Relaxed structures: Fm-3m TbTe(100) on Fd-3m YNi2(111)

6 cells of TbTe(100) on 5 of YNi2(111), with [01-1] along [1-21]; the film is strained by +0.1% and −3.7% in the plane and +0.5% along its normal. The learned potential PET-MAD placed the film on the substrate, for up to three pairs of terminations. DFT then relaxed up to 6 Å on each side of the interface, with the rest of the substrate held and the rest of the film rigid, and the same atoms of each slab alone.

The interface (60 Ni, 24 Tb, 24 Te and 30 Y atoms), relaxed in r2SCAN+rVV10:
138
Lattice="0 8.6969 0 -12.5528 -4.3484 0 0 0 38.4" pbc="T T F"
Y -12.54 -1.449 7.226
Y -7.519 -1.449 7.226
Y -10.03 2.899 7.226
Y -5.008 2.899 7.226
Y -2.498 7.248 7.226
Ni -11.3 -3.627 8.742
Ni -10.04 -1.453 8.743
Ni -5.019 -1.453 8.743
Ni -11.299 0.725 8.742
Ni -8.789 0.721 8.742
Ni -6.278 0.725 8.742
Ni -3.768 0.721 8.742
Ni -1.257 0.725 8.742
Ni -12.551 2.896 8.743
Ni -7.53 2.896 8.743
Ni -2.509 2.896 8.743
Ni -8.788 5.073 8.742
Ni -6.279 5.069 8.742
Ni -3.767 5.073 8.742
Ni -1.257 5.069 8.742
Y -12.551 -1.451 10.27
Y -7.53 -1.451 10.27
Y -10.041 2.898 10.27
Y -5.02 2.898 10.27
Y -2.509 7.246 10.27
Ni -10.042 -2.899 10.765
Ni -7.532 1.449 10.765
Ni -2.51 1.449 10.765
Ni -5.021 5.798 10.765
Ni 0 5.798 10.765
Y -10.043 -0.002 11.276
Y -5.022 -0.002 11.276
Y -7.532 4.346 11.276
Y -2.511 4.346 11.276
Y -0.001 8.695 11.276
Ni -11.298 -2.174 12.801
Ni -8.787 -2.174 12.801
Ni -6.276 -2.174 12.801
Ni -7.532 0 12.801
Ni -2.511 0 12.801
Ni -11.298 2.174 12.801
Ni -8.787 2.174 12.801
Ni -6.276 2.174 12.801
Ni -3.766 2.174 12.801
Ni -1.255 2.174 12.801
Ni -10.042 4.348 12.801
Ni -5.021 4.348 12.801
Ni 0 4.348 12.801
Ni -3.766 6.523 12.801
Ni -1.255 6.523 12.801
Y -4.911 0.082 14.326
Y -0.109 0.082 14.325
Y -2.509 4.214 14.342
Y -10.043 -0.024 14.352
Y -7.527 4.326 14.352
Ni -7.555 -1.46 14.83
Ni -10.018 2.889 14.83
Ni -2.512 7.245 14.808
Ni -5.016 2.904 14.866
Ni -0.005 2.904 14.865
Y -12.549 1.449 15.321
Y -5.024 5.797 15.321
Y -10.044 -2.92 15.373
Y -7.529 1.428 15.372
Y -2.511 1.491 16.089
Ni -3.905 -0.783 16.754
Ni -6.367 -0.737 16.826
Ni -10.031 1.385 16.84
Ni -11.207 3.605 16.825
Ni -7.542 5.735 16.84
Ni -2.511 5.878 16.812
Ni -1.116 7.913 16.75
Ni -12.421 -2.909 16.889
Ni -8.813 -0.817 16.93
Ni -5.153 1.443 16.891
Ni -8.76 3.534 16.927
Ni -3.796 3.775 16.926
Ni -1.225 3.773 16.925
Ni -11.318 -0.768 16.96
Ni -6.256 3.584 16.962
Y -12.256 1.555 18.504
Y -5.315 5.908 18.501
Y -9.821 -3.094 18.556
Y -7.755 1.265 18.555
Ni -5.077 -0.068 18.779
Ni -12.497 4.278 18.773
Ni -2.507 4.615 18.802
Y -2.508 -0.817 19
Ni -10.068 -0.225 18.96
Ni -7.497 4.13 18.961
Tb -4.489 2.575 19.269
Tb -0.525 2.571 19.269
Te -2.495 5.53 21.148
Te -10.916 1.031 21.21
Te -6.635 5.373 21.212
Te -10.94 -2.966 21.43
Te -2.509 1.279 21.448
Te -6.616 1.379 21.421
Tb -8.66 -0.971 21.484
Tb -8.896 3.381 21.492
Tb -4.722 -0.94 21.604
Tb -0.281 7.767 21.599
Tb -10.852 1.165 24.231
Tb -6.702 5.512 24.233
Tb -2.502 5.465 24.203
Tb -10.856 -3.215 24.379
Tb -6.703 1.135 24.372
Tb -2.502 1.162 24.407
Te -8.792 -1.019 24.652
Te -4.578 -1.048 24.717
Te -8.763 3.332 24.654
Te -4.602 3.341 24.727
Te -0.4 3.341 24.722
Te -0.427 7.646 24.718
Te -10.871 -3.17 27.441
Te -10.871 1.179 27.441
Te -6.687 1.179 27.441
Te -2.502 1.179 27.441
Te -6.687 5.527 27.441
Te -2.502 5.527 27.441
Tb -8.78 -0.999 28.082
Tb -4.595 -0.999 28.082
Tb -8.78 3.349 28.082
Tb -4.595 3.349 28.082
Tb -0.411 3.349 28.082
Tb -0.411 7.698 28.082
Tb -10.873 -3.17 30.434
Tb -10.873 1.179 30.434
Tb -6.689 1.179 30.434
Tb -2.504 1.179 30.434
Tb -6.689 5.527 30.434
Tb -2.504 5.527 30.434
Te -8.78 -0.995 31.193
Te -4.596 -0.995 31.193
Te -8.78 3.353 31.193
Te -4.596 3.353 31.193
Te -0.412 3.353 31.193
Te -0.412 7.701 31.193

The strained slab of Fm-3m TbTe(100) alone (24 Tb and 24 Te atoms), relaxed in r2SCAN+rVV10:
48
Lattice="0 8.6969 0 -12.5528 -4.3484 0 0 0 24" pbc="T T F"
Te -10.859 -3.183 6.906
Te -10.86 1.166 6.909
Te -6.676 1.166 6.908
Te -2.492 1.166 6.907
Te -6.675 5.514 6.907
Te -2.49 5.514 6.91
Tb -8.768 -1.008 7.673
Tb -4.584 -1.008 7.673
Tb -8.767 3.34 7.673
Tb -4.583 3.34 7.673
Tb -0.399 3.339 7.673
Tb -0.399 7.691 7.673
Tb -10.861 -3.182 10.034
Tb -10.859 1.166 10.037
Tb -6.676 1.167 10.036
Tb -2.491 1.167 10.036
Tb -6.676 5.514 10.035
Tb -2.492 5.514 10.037
Te -8.768 -1.008 10.705
Te -4.584 -1.007 10.705
Te -8.768 3.341 10.705
Te -4.584 3.34 10.705
Te -0.399 3.341 10.705
Te -0.399 7.689 10.705
Te -10.872 -3.169 13.332
Te -10.872 1.18 13.332
Te -6.688 1.18 13.332
Te -2.503 1.18 13.332
Te -6.688 5.528 13.332
Te -2.503 5.528 13.332
Tb -8.781 -0.998 13.973
Tb -4.596 -0.998 13.973
Tb -8.781 3.35 13.973
Tb -4.596 3.35 13.973
Tb -0.412 3.35 13.973
Tb -0.412 7.699 13.973
Tb -10.874 -3.169 16.325
Tb -10.874 1.18 16.325
Tb -6.69 1.18 16.325
Tb -2.506 1.18 16.325
Tb -6.69 5.528 16.325
Tb -2.506 5.528 16.325
Te -8.781 -0.994 17.084
Te -4.597 -0.994 17.084
Te -8.781 3.354 17.084
Te -4.597 3.354 17.084
Te -0.413 3.354 17.084
Te -0.413 7.702 17.084

The interface (60 Ni, 24 Tb, 24 Te and 30 Y atoms), relaxed in r2SCAN+rVV10:
138
Lattice="0 8.6969 0 -12.5528 -4.3484 0 0 0 38.4" pbc="T T F"
Ni -11.307 -3.631 7.536
Ni -10.045 -1.443 7.535
Ni -5.024 -1.443 7.535
Ni -11.293 0.718 7.534
Ni -8.796 0.717 7.536
Ni -6.272 0.719 7.534
Ni -3.775 0.717 7.536
Ni -1.251 0.719 7.534
Ni -7.534 2.905 7.535
Ni -2.513 2.905 7.535
Ni -8.783 5.067 7.534
Ni -6.285 5.066 7.536
Ni -3.761 5.067 7.534
Ni -1.264 5.066 7.536
Ni -0.003 7.254 7.535
Y -7.532 -1.451 8.597
Y -10.043 2.897 8.597
Y -5.022 2.897 8.597
Y -0.001 2.897 8.597
Y -2.511 7.245 8.597
Ni -10.043 -2.9 9.476
Ni -7.532 1.448 9.476
Ni -2.511 1.448 9.476
Ni -5.022 5.796 9.476
Ni -0.001 5.796 9.476
Y -10.043 -0.002 9.922
Y -5.022 -0.002 9.922
Y -7.532 4.346 9.922
Y -2.511 4.346 9.922
Y -0.001 8.695 9.922
Ni -11.31 -2.168 11.457
Ni -8.778 -2.168 11.456
Ni -6.289 -2.168 11.457
Ni -7.532 -0.014 11.457
Ni -2.511 -0.014 11.457
Ni -11.288 2.181 11.456
Ni -8.8 2.181 11.457
Ni -6.267 2.18 11.456
Ni -3.778 2.181 11.457
Ni -1.246 2.18 11.456
Ni -10.043 4.334 11.457
Ni -5.022 4.334 11.457
Ni -0.001 4.334 11.457
Ni -3.756 6.529 11.456
Ni -1.268 6.529 11.457
Y -12.535 -4.335 12.994
Y -10.041 -0.022 13
Y -5.015 -0.007 12.996
Y -2.517 4.343 12.996
Y -7.552 4.361 12.995
Ni -12.549 -1.444 13.501
Ni -7.535 -1.446 13.501
Ni -10.043 2.904 13.494
Ni -5.024 2.898 13.486
Ni -2.508 7.246 13.486
Y -7.528 1.455 13.95
Y -0.002 5.804 13.946
Y -2.495 1.448 13.982
Y -5.037 5.794 13.983
Y -10.043 -2.898 14.065
Ni -3.736 -0.755 15.542
Ni -10.037 1.439 15.525
Ni -5.043 1.442 15.532
Ni -6.29 3.61 15.541
Ni -3.788 3.593 15.543
Ni -2.482 5.791 15.532
Ni -1.235 7.958 15.541
Ni -11.295 -0.773 15.588
Ni -8.781 -0.772 15.591
Ni -6.26 -0.746 15.564
Ni -0.005 1.452 15.574
Ni -11.272 3.618 15.564
Ni -8.808 3.617 15.565
Ni -1.265 3.602 15.565
Ni -7.523 5.801 15.576
Y -12.436 1.34 16.953
Y -7.635 1.338 16.963
Y -2.629 1.39 17.041
Y -4.889 5.747 17.039
Y -10.039 -2.901 17.23
Ni -12.481 -4.31 17.569
Ni -10.038 -0.035 17.634
Ni -4.89 -0.009 17.606
Ni -2.631 4.34 17.608
Ni -7.596 4.383 17.569
Y -7.303 -1.458 18.114
Y -5.314 2.806 18.066
Y -0.22 2.894 18.111
Y -2.198 7.146 18.075
Y -10.041 2.774 18.151
Tb -12.206 -4.096 20.279
Tb -3.976 0.328 20.307
Tb -7.881 4.599 20.275
Tb -3.566 4.682 20.317
Te -10.043 -1.828 20.63
Tb -12.124 0.518 20.787
Tb -7.968 0.515 20.796
Te -5.909 -1.887 21.038
Te -1.631 2.461 21.032
Te -5.749 2.626 21.167
Te -10.044 2.666 21.195
Te -1.789 6.978 21.171
Tb -10.043 -1.824 23.751
Tb -5.866 -1.801 24.07
Te -12.108 0.356 24.066
Te -7.974 0.353 24.072
Tb -5.882 2.542 24.144
Tb -1.659 2.547 24.068
Tb -10.04 2.553 24.149
Tb -1.65 6.888 24.145
Te -12.123 -3.959 24.243
Te -3.77 0.373 24.203
Te -7.96 4.739 24.243
Te -3.759 4.72 24.192
Te -10.043 -1.785 27.108
Te -5.859 -1.785 27.108
Te -10.043 2.563 27.108
Te -5.859 2.563 27.108
Te -1.675 2.563 27.108
Te -1.675 6.912 27.108
Tb -12.136 -3.963 27.748
Tb -12.136 0.385 27.748
Tb -7.952 0.385 27.748
Tb -3.768 0.385 27.748
Tb -7.952 4.734 27.748
Tb -3.768 4.734 27.748
Tb -10.045 -1.786 30.101
Tb -5.861 -1.786 30.101
Tb -10.045 2.563 30.101
Tb -5.861 2.563 30.101
Tb -1.677 2.563 30.101
Tb -1.677 6.911 30.101
Te -12.137 -3.959 30.86
Te -12.137 0.389 30.86
Te -7.952 0.389 30.86
Te -3.768 0.389 30.86
Te -7.952 4.737 30.86
Te -3.768 4.737 30.86

The interface (60 Ni, 24 Tb, 24 Te and 30 Y atoms), relaxed in r2SCAN+rVV10:
138
Lattice="0 8.6969 0 -12.5528 -4.3484 0 0 0 38.4" pbc="T T F"
Ni -12.549 -4.346 7.055
Y -12.548 -1.455 7.139
Y -7.527 -1.455 7.139
Ni -10.038 0.003 7.055
Ni -5.017 0.003 7.055
Y -10.037 2.894 7.139
Y -5.016 2.894 7.139
Ni -7.527 4.351 7.055
Ni -2.506 4.351 7.055
Y -2.506 7.242 7.139
Ni -11.281 -3.615 8.883
Ni -10.042 -1.471 8.882
Ni -5.021 -1.471 8.882
Ni -11.316 0.733 8.882
Ni -8.77 0.734 8.883
Ni -6.295 0.733 8.882
Ni -3.749 0.734 8.883
Ni -1.274 0.733 8.882
Ni -7.531 2.877 8.882
Ni -2.51 2.877 8.882
Ni -8.806 5.082 8.882
Ni -6.26 5.082 8.883
Ni -3.785 5.082 8.882
Ni -1.238 5.082 8.883
Ni 0.001 7.226 8.882
Y -7.532 -1.452 10.336
Y -10.042 2.897 10.336
Y -5.021 2.897 10.336
Y 0 2.897 10.336
Y -2.511 7.245 10.336
Ni -10.042 -2.9 10.914
Ni -7.532 1.449 10.914
Ni -2.511 1.449 10.914
Ni -5.021 5.797 10.914
Ni 0 5.797 10.914
Y -10.043 -0.003 11.378
Y -5.021 -0.003 11.378
Y -7.532 4.345 11.378
Y -2.511 4.345 11.378
Y 0 8.694 11.378
Ni -11.298 -2.174 12.928
Ni -8.787 -2.174 12.928
Ni -6.276 -2.174 12.928
Ni -7.532 0 12.928
Ni -2.511 0 12.928
Ni -11.298 2.174 12.928
Ni -8.787 2.174 12.928
Ni -6.276 2.174 12.928
Ni -3.766 2.174 12.928
Ni -1.255 2.174 12.928
Ni -10.042 4.348 12.928
Ni -5.021 4.348 12.928
Ni 0 4.348 12.928
Ni -3.766 6.523 12.928
Ni -1.255 6.523 12.928
Y -10.06 0.006 14.44
Y -5.004 0.006 14.44
Y -7.533 4.356 14.443
Y -2.5 4.333 14.452
Y -0.014 8.684 14.451
Ni -7.532 -1.444 14.972
Ni -10.046 2.908 14.973
Ni -5.016 2.909 14.972
Ni -0.003 2.898 14.992
Ni -2.506 7.247 14.991
Y -10.057 -2.899 15.446
Y -5.011 5.798 15.446
Y -7.533 1.461 15.459
Y -2.486 1.453 15.536
Y -0.028 5.802 15.527
Ni -9.986 1.441 16.922
Ni -5.089 1.441 16.921
Ni -7.534 5.79 16.95
Ni -12.541 -2.914 16.975
Ni -11.289 -0.725 16.977
Ni -8.783 -0.721 16.969
Ni -6.284 -0.718 16.97
Ni -3.777 -0.73 16.974
Ni -11.291 3.618 16.989
Ni -8.775 3.629 16.962
Ni -6.295 3.625 16.96
Ni -3.777 3.623 16.993
Ni -1.263 3.627 16.982
Ni -2.523 5.782 16.975
Ni -1.251 7.976 16.984
Y -10 -2.866 18.505
Y -5.069 5.825 18.506
Y -7.55 1.43 18.584
Y -12.124 1.452 18.63
Y -2.987 1.452 18.638
Te -9.693 1.572 21.085
Te -5.401 1.57 21.085
Te -1.293 5.931 21.249
Te -1.249 1.582 21.251
Te -9.611 -2.764 21.465
Te -5.487 5.935 21.464
Tb -11.746 -0.59 22.015
Tb -3.35 -0.593 22.019
Tb -7.549 -0.531 22.004
Tb -7.546 3.692 21.973
Tb -11.745 3.75 22.001
Tb -3.349 3.754 21.998
Tb -9.634 1.583 24.249
Tb -5.461 1.584 24.25
Tb -1.283 1.584 24.355
Tb -1.26 5.927 24.352
Tb -9.647 -2.768 24.482
Tb -5.446 5.926 24.48
Te -11.732 -0.577 25.038
Te -7.547 -0.57 25.029
Te -3.362 -0.578 25.038
Te -11.732 3.74 25.031
Te -7.547 3.732 25.016
Te -3.364 3.74 25.032
Te -9.639 -2.766 27.679
Te -9.639 1.582 27.679
Te -5.455 1.582 27.679
Te -1.271 1.582 27.679
Te -5.455 5.931 27.679
Te -1.271 5.931 27.679
Tb -11.732 -0.595 28.32
Tb -7.548 -0.595 28.32
Tb -3.364 -0.595 28.32
Tb -11.732 3.753 28.32
Tb -7.548 3.753 28.32
Tb -3.364 3.753 28.32
Tb -9.641 -2.766 30.672
Tb -9.641 1.582 30.672
Tb -5.457 1.582 30.672
Tb -1.273 1.582 30.672
Tb -5.457 5.931 30.672
Tb -1.273 5.931 30.672
Te -11.733 -0.592 31.431
Te -7.549 -0.592 31.431
Te -3.364 -0.592 31.431
Te -11.733 3.757 31.431
Te -7.549 3.757 31.431
Te -3.364 3.757 31.431
